Relaxed structures from a DFT study of atomic H adsorbed on N/Ti-terminated TiN(100)

They can include metastable forms and reference structures, such as a clean host or a free molecule. Learned potentials proposed many of the starting structures, and made any amorphous part.

A slab (HN48Ti48), relaxed in rev-vdW-DF2 with the first 48 atoms held:
97
Lattice="10.7848 0 0 -4.148 9.9552 0 0 0 22.5" pbc="T T F"
N 0.01 0 6
Ti 2.084 0.415 6
N 4.158 0.83 6
Ti 6.232 1.244 6
N 8.306 1.659 6
Ti -0.405 2.074 6
N 1.669 2.489 6
Ti 3.743 2.904 6
N 5.817 3.318 6
Ti 7.891 3.733 6
N -0.82 4.148 6
Ti 1.254 4.563 6
N 3.328 4.978 6
Ti 5.402 5.392 6
N 7.476 5.807 6
Ti -1.234 6.222 6
N 0.84 6.637 6
Ti 2.914 7.052 6
N 4.988 7.466 6
Ti 7.062 7.881 6
N -1.649 8.296 6
Ti 0.425 8.711 6
N 2.499 9.126 6
Ti 4.573 9.54 6
Ti 0.01 0 8.115
N 2.084 0.415 8.115
Ti 4.158 0.83 8.115
N 6.232 1.244 8.115
Ti 8.306 1.659 8.115
N -0.405 2.074 8.115
Ti 1.669 2.489 8.115
N 3.743 2.904 8.115
Ti 5.817 3.318 8.115
N 7.891 3.733 8.115
Ti -0.82 4.148 8.115
N 1.254 4.563 8.115
Ti 3.328 4.978 8.115
N 5.402 5.392 8.115
Ti 7.476 5.807 8.115
N -1.234 6.222 8.115
Ti 0.84 6.637 8.115
N 2.914 7.052 8.115
Ti 4.988 7.466 8.115
N 7.062 7.881 8.115
Ti -1.649 8.296 8.115
N 0.425 8.711 8.115
Ti 2.499 9.126 8.115
N 4.573 9.54 8.115
N 0.01 0 10.239
Ti 2.049 0.403 10.227
N 4.153 0.828 10.244
Ti 6.242 1.251 10.222
N 8.309 1.657 10.247
Ti -0.403 2.037 10.227
N 1.669 2.488 10.248
Ti 3.748 2.908 10.224
N 5.818 3.318 10.242
Ti 7.889 3.722 10.222
N -0.819 4.143 10.244
Ti 1.257 4.569 10.224
N 3.328 4.978 10.245
Ti 5.4 5.386 10.224
N 7.476 5.813 10.244
Ti -1.232 6.233 10.222
N 0.838 6.638 10.242
Ti 2.909 7.047 10.224
N 4.988 7.467 10.248
Ti 7.059 7.918 10.227
N -1.652 8.298 10.247
Ti 0.416 8.704 10.222
N 2.504 9.127 10.244
Ti 4.608 9.553 10.227
Ti 4.161 0.831 12.232
Ti 8.31 1.657 12.246
Ti 1.667 2.485 12.244
Ti 5.819 3.317 12.238
Ti -0.819 4.151 12.232
Ti 3.328 4.977 12.24
Ti 7.477 5.804 12.232
Ti 0.837 6.639 12.238
Ti 4.99 7.469 12.244
Ti -1.653 8.298 12.246
Ti 2.496 9.125 12.232
Ti 0.009 -0.001 12.45
N 2.097 0.419 12.366
N 6.232 1.242 12.384
N -0.406 2.088 12.366
N 3.743 2.902 12.386
N 7.894 3.735 12.384
N 1.253 4.562 12.386
N 5.404 5.393 12.386
N -1.236 6.221 12.384
N 2.914 7.053 12.386
N 7.062 7.867 12.366
N 0.425 8.713 12.384
N 4.56 9.536 12.366
H 0.011 0 14.224

A slab (HN48Ti48), relaxed in rev-vdW-DF2 with the first 48 atoms held:
97
Lattice="10.7848 0 0 -4.148 9.9552 0 0 0 22.5" pbc="T T F"
N 0.01 0 6
Ti 2.084 0.415 6
N 4.158 0.83 6
Ti 6.232 1.244 6
N 8.306 1.659 6
Ti -0.405 2.074 6
N 1.669 2.489 6
Ti 3.743 2.904 6
N 5.817 3.318 6
Ti 7.891 3.733 6
N -0.82 4.148 6
Ti 1.254 4.563 6
N 3.328 4.978 6
Ti 5.402 5.392 6
N 7.476 5.807 6
Ti -1.234 6.222 6
N 0.84 6.637 6
Ti 2.914 7.052 6
N 4.988 7.466 6
Ti 7.062 7.881 6
N -1.649 8.296 6
Ti 0.425 8.711 6
N 2.499 9.126 6
Ti 4.573 9.54 6
Ti 0.01 0 8.115
N 2.084 0.415 8.115
Ti 4.158 0.83 8.115
N 6.232 1.244 8.115
Ti 8.306 1.659 8.115
N -0.405 2.074 8.115
Ti 1.669 2.489 8.115
N 3.743 2.904 8.115
Ti 5.817 3.318 8.115
N 7.891 3.733 8.115
Ti -0.82 4.148 8.115
N 1.254 4.563 8.115
Ti 3.328 4.978 8.115
N 5.402 5.392 8.115
Ti 7.476 5.807 8.115
N -1.234 6.222 8.115
Ti 0.84 6.637 8.115
N 2.914 7.052 8.115
Ti 4.988 7.466 8.115
N 7.062 7.881 8.115
Ti -1.649 8.296 8.115
N 0.425 8.711 8.115
Ti 2.499 9.126 8.115
N 4.573 9.54 8.115
N 0.011 0.002 10.238
Ti 2.084 0.415 10.212
N 4.156 0.831 10.241
Ti 6.233 1.236 10.224
N 8.307 1.661 10.238
Ti -0.405 2.074 10.21
N 1.668 2.487 10.238
Ti 3.742 2.912 10.224
N 5.819 3.317 10.241
Ti 7.891 3.733 10.212
N -0.821 4.146 10.238
Ti 1.258 4.568 10.228
N 3.329 4.982 10.242
Ti 5.393 5.399 10.221
N 7.478 5.806 10.241
Ti -1.226 6.224 10.224
N 0.843 6.638 10.242
Ti 2.914 7.052 10.185
N 4.984 7.465 10.242
Ti 7.053 7.879 10.224
N -1.651 8.297 10.241
Ti 0.434 8.705 10.221
N 2.499 9.122 10.242
Ti 4.57 9.536 10.228
Ti 0.013 0.014 12.23
Ti 4.141 0.838 12.234
Ti 8.318 1.667 12.23
Ti 1.657 2.481 12.23
Ti 5.834 3.31 12.234
Ti -0.822 4.134 12.23
Ti 3.343 4.891 12.234
Ti 7.491 5.795 12.234
Ti 0.754 6.617 12.234
Ti 5.073 7.486 12.234
Ti -1.664 8.308 12.234
Ti 2.485 9.212 12.234
N 2.082 0.416 12.383
N 6.232 1.248 12.393
N -0.405 2.074 12.382
N 3.743 2.9 12.393
N 7.893 3.732 12.383
N 1.256 4.565 12.399
N 5.401 5.393 12.391
N -1.238 6.221 12.393
N 7.065 7.883 12.393
N 0.426 8.71 12.391
N 4.571 9.538 12.399
N 2.914 7.052 12.643
H 2.914 7.052 13.683
